Relaxed structures: Fm-3m Al(100) on I4/mmm Ba4Sb2O(001)

17 cells of Al(100) on 5 of Ba4Sb2O(001), with [053] along [2-10]; the film is strained by +1.2% and +1.2% in the plane and −1.2% along its normal. The learned potential PET-MAD placed the film on the substrate, for up to three pairs of terminations. DFT then relaxed up to 6 Å on each side of the interface, with the rest of the substrate held and the rest of the film rigid, and the same atoms of each slab alone.

The interface (Al102Ba60O15Sb30), relaxed in r2SCAN+rVV10:
207
Lattice="5.2513 10.5025 0 -10.5025 5.2513 0 0 0 50.4" pbc="T T F"
Ba 0 0.003 6.503
Ba -5.252 5.254 6.503
Ba 0 5.254 6.503
Ba -5.252 10.506 6.503
Ba 0 10.506 6.503
Sb -2.625 2.626 7.07
Sb -7.876 7.878 7.07
Sb -2.625 7.878 7.07
Sb 2.627 7.878 7.07
Sb -2.625 13.129 7.07
O -10.497 5.254 9.139
O -5.246 5.254 9.139
O 0.006 5.254 9.139
O -5.246 10.505 9.139
O 0.005 10.505 9.139
Ba -5.249 2.629 9.49
Ba 0.003 2.629 9.49
Ba -7.879 5.251 9.488
Ba -2.628 5.251 9.488
Ba 2.623 5.251 9.488
Ba -5.249 7.88 9.49
Ba 0.003 7.88 9.49
Ba -2.628 10.502 9.488
Ba 2.623 10.502 9.488
Ba -5.249 13.131 9.49
Sb -2.626 2.626 12.125
Sb -7.877 7.877 12.125
Sb -2.626 7.877 12.125
Sb 2.626 7.877 12.125
Sb -2.626 13.128 12.125
Ba 0 0 12.725
Ba -5.251 5.251 12.725
Ba 0 5.251 12.725
Ba -5.251 10.502 12.725
Ba 0 10.502 12.725
Ba -2.626 2.626 15.624
Ba -7.877 7.877 15.624
Ba -2.626 7.877 15.624
Ba 2.626 7.877 15.624
Ba -2.626 13.128 15.624
Sb 0 0 16.224
Sb -5.251 5.251 16.224
Sb 0 5.251 16.224
Sb -5.251 10.502 16.224
Sb 0 10.502 16.224
Ba -5.251 2.626 18.732
O -2.626 2.626 18.732
Ba 0 2.626 18.732
Ba -7.877 5.251 18.732
Ba -2.626 5.251 18.732
Ba 2.626 5.251 18.732
O -7.877 7.877 18.732
Ba -5.251 7.877 18.732
O -2.626 7.877 18.732
Ba 0 7.877 18.732
O 2.626 7.877 18.732
Ba -2.626 10.502 18.732
Ba 2.626 10.502 18.732
Ba -5.251 13.128 18.732
O -2.626 13.128 18.732
Sb 0 0 21.24
Sb -5.251 5.251 21.24
Sb 0 5.251 21.24
Sb -5.251 10.502 21.24
Sb 0 10.502 21.24
Ba -2.626 2.626 21.84
Ba -7.877 7.877 21.84
Ba -2.626 7.877 21.84
Ba 2.626 7.877 21.84
Ba -2.626 13.128 21.84
Ba 0 0 24.739
Ba -5.251 5.251 24.739
Ba 0 5.251 24.739
Ba -5.251 10.502 24.739
Ba 0 10.502 24.739
Sb -2.626 2.626 25.339
Sb -7.877 7.877 25.339
Sb -2.626 7.877 25.339
Sb 2.626 7.877 25.339
Sb -2.626 13.128 25.339
O -10.486 5.246 27.542
O -5.257 5.258 27.538
O 0.01 5.263 27.543
O -0.002 10.492 27.536
O -5.247 10.504 27.555
Ba -5.221 2.623 27.769
Ba -0.022 2.629 27.767
Ba -7.87 5.249 27.771
Ba -2.624 5.226 27.765
Ba 2.626 5.258 27.756
Ba -5.249 7.875 27.756
Ba 0.005 7.879 27.771
Ba -2.618 10.502 27.764
Ba 2.633 10.53 27.77
Ba -5.24 13.133 27.763
Sb -2.62 2.627 30.264
Sb -7.885 7.898 30.259
Sb -2.635 7.86 30.27
Sb 2.656 7.904 30.272
Sb -2.59 13.11 30.285
Ba 0 0.042 31.017
Ba -5.192 5.224 31.017
Ba -0.029 5.224 31.013
Ba -5.264 10.497 31.034
Ba 0.042 10.532 31.025
Al -2.784 7.489 32.986
Al -8.201 8.121 32.969
Al 2.917 8.267 32.982
Al -2.169 12.921 33.002
Al -3.28 4.67 33.924
Al 2.477 5.641 33.934
Al 0.709 12.416 33.918
Al -4.795 13.42 33.935
Al -0.514 3.455 33.966
Al -5.57 7.664 33.95
Al -2.27 10.114 33.956
Al 3.523 11.15 33.967
Al -9.211 5.727 34.135
Al -0.339 6.485 34.138
Al -6.314 4.812 34.157
Al 0.579 9.382 34.155
Al -5.137 10.541 34.281
Al -2.517 2.659 35.912
Al -7.429 6.697 36.005
Al 1.539 7.573 35.996
Al -1.29 8.247 36.013
Al -3.997 8.791 36.02
Al -6.872 9.401 36.034
Al -3.391 11.669 36.023
Al -6.265 12.273 36.037
Al -2.851 14.37 36.005
Al 0.265 2.036 36.132
Al -5.284 3.276 36.143
Al 0.893 4.782 36.063
Al -1.888 5.433 36.127
Al -4.625 6.059 36.052
Al 4.866 9.76 36.07
Al 2.125 10.386 36.148
Al -0.656 11.047 36.058
Al -5.129 10.533 38.039
Al -1.412 0.976 38.103
Al -0.822 3.751 38.098
Al -3.598 4.347 38.098
Al -6.379 5.01 38.081
Al -9.137 5.559 38.085
Al 2.604 5.884 38.092
Al -0.155 6.53 38.082
Al -2.955 7.133 38.084
Al -5.731 7.766 38.09
Al -8.536 8.358 38.085
Al 3.193 8.687 38.089
Al 0.394 9.289 38.084
Al -2.365 9.937 38.089
Al 1.058 12.068 38.102
Al -1.73 12.712 38.088
Al -4.533 13.3 38.091
Al 0.274 2.041 40.072
Al -2.506 2.659 40.072
Al -5.286 3.277 40.072
Al 0.892 4.821 40.072
Al -1.888 5.439 40.072
Al -4.669 6.056 40.072
Al -7.449 6.674 40.072
Al 1.51 7.601 40.072
Al -1.271 8.219 40.072
Al -4.051 8.837 40.072
Al -6.831 9.454 40.072
Al 2.127 10.381 40.072
Al -0.653 10.999 40.072
Al -3.433 11.617 40.072
Al -6.213 12.235 40.072
Al -2.815 14.397 40.072
Al -5.595 15.015 40.072
Al -1.426 0.959 42.066
Al -0.808 3.739 42.066
Al -3.588 4.357 42.066
Al -6.368 4.975 42.066
Al -9.149 5.593 42.066
Al 2.59 5.902 42.066
Al -0.191 6.519 42.066
Al -2.97 7.137 42.066
Al -5.751 7.755 42.066
Al -8.531 8.373 42.066
Al 3.207 8.682 42.066
Al 0.427 9.3 42.066
Al -2.353 9.917 42.066
Al -5.133 10.535 42.066
Al 1.045 12.08 42.066
Al -1.735 12.697 42.066
Al -4.515 13.315 42.066
Al 0.273 2.038 44.076
Al -2.508 2.656 44.076
Al -5.288 3.274 44.076
Al 0.89 4.818 44.076
Al -1.89 5.436 44.076
Al -4.67 6.054 44.076
Al -7.45 6.672 44.076
Al 1.508 7.598 44.076
Al -1.272 8.216 44.076
Al -4.052 8.834 44.076
Al -6.832 9.452 44.076
Al 2.126 10.378 44.076
Al -0.654 10.996 44.076
Al -3.434 11.614 44.076
Al -6.214 12.232 44.076
Al -2.816 14.394 44.076
Al -5.597 15.012 44.076

The strained slab of Fm-3m Al(100) alone (Al102), relaxed in r2SCAN+rVV10:
102
Lattice="5.2513 10.5025 0 -10.5025 5.2513 0 0 0 23.04" pbc="T T F"
Al -1.412 0.967 6.461
Al -0.795 3.747 6.461
Al -3.575 4.365 6.461
Al -6.355 4.982 6.461
Al -9.134 5.6 6.461
Al 2.603 5.909 6.46
Al -0.177 6.527 6.461
Al -2.957 7.145 6.461
Al -5.737 7.762 6.461
Al -8.517 8.38 6.46
Al 3.221 8.689 6.461
Al 0.441 9.307 6.461
Al -2.339 9.925 6.461
Al -5.119 10.543 6.461
Al 1.059 12.087 6.461
Al -1.721 12.705 6.46
Al -4.501 13.323 6.461
Al 0.287 2.048 8.498
Al -2.493 2.666 8.498
Al -5.273 3.283 8.498
Al 0.904 4.828 8.498
Al -1.876 5.446 8.498
Al -4.656 6.064 8.498
Al -7.436 6.682 8.498
Al 1.522 7.608 8.498
Al -1.258 8.226 8.498
Al -4.038 8.844 8.498
Al -6.818 9.461 8.498
Al 2.14 10.388 8.498
Al -0.64 11.006 8.498
Al -3.42 11.624 8.498
Al -6.2 12.242 8.498
Al -2.802 14.404 8.498
Al -5.582 15.022 8.498
Al -1.412 0.967 10.524
Al -0.795 3.748 10.524
Al -3.575 4.365 10.524
Al -6.355 4.983 10.524
Al -9.135 5.601 10.524
Al 2.603 5.91 10.524
Al -0.177 6.528 10.524
Al -2.957 7.145 10.524
Al -5.737 7.763 10.523
Al -8.517 8.381 10.524
Al 3.221 8.69 10.524
Al 0.441 9.308 10.524
Al -2.339 9.925 10.524
Al -5.119 10.543 10.523
Al 1.059 12.088 10.524
Al -1.721 12.706 10.524
Al -4.501 13.323 10.524
Al 0.287 2.049 12.519
Al -2.493 2.667 12.519
Al -5.273 3.285 12.519
Al 0.905 4.829 12.519
Al -1.875 5.447 12.519
Al -4.655 6.065 12.519
Al -7.435 6.682 12.519
Al 1.523 7.609 12.519
Al -1.258 8.227 12.519
Al -4.038 8.845 12.519
Al -6.818 9.463 12.519
Al 2.14 10.389 12.519
Al -0.64 11.007 12.519
Al -3.42 11.625 12.519
Al -6.2 12.243 12.519
Al -2.802 14.405 12.519
Al -5.582 15.023 12.519
Al -1.413 0.967 14.513
Al -0.795 3.747 14.513
Al -3.575 4.365 14.513
Al -6.355 4.983 14.513
Al -9.135 5.601 14.513
Al 2.603 5.91 14.513
Al -0.177 6.527 14.513
Al -2.957 7.145 14.513
Al -5.738 7.763 14.513
Al -8.518 8.381 14.513
Al 3.22 8.69 14.513
Al 0.44 9.308 14.513
Al -2.34 9.925 14.513
Al -5.12 10.543 14.513
Al 1.058 12.088 14.513
Al -1.722 12.706 14.513
Al -4.502 13.323 14.513
Al 0.286 2.046 16.524
Al -2.494 2.664 16.524
Al -5.275 3.282 16.524
Al 0.903 4.826 16.524
Al -1.877 5.444 16.524
Al -4.657 6.062 16.524
Al -7.437 6.68 16.524
Al 1.521 7.606 16.524
Al -1.259 8.224 16.524
Al -4.039 8.842 16.524
Al -6.819 9.46 16.524
Al 2.139 10.386 16.524
Al -0.641 11.004 16.524
Al -3.421 11.622 16.524
Al -6.201 12.24 16.524
Al -2.803 14.402 16.524
Al -5.584 15.02 16.524
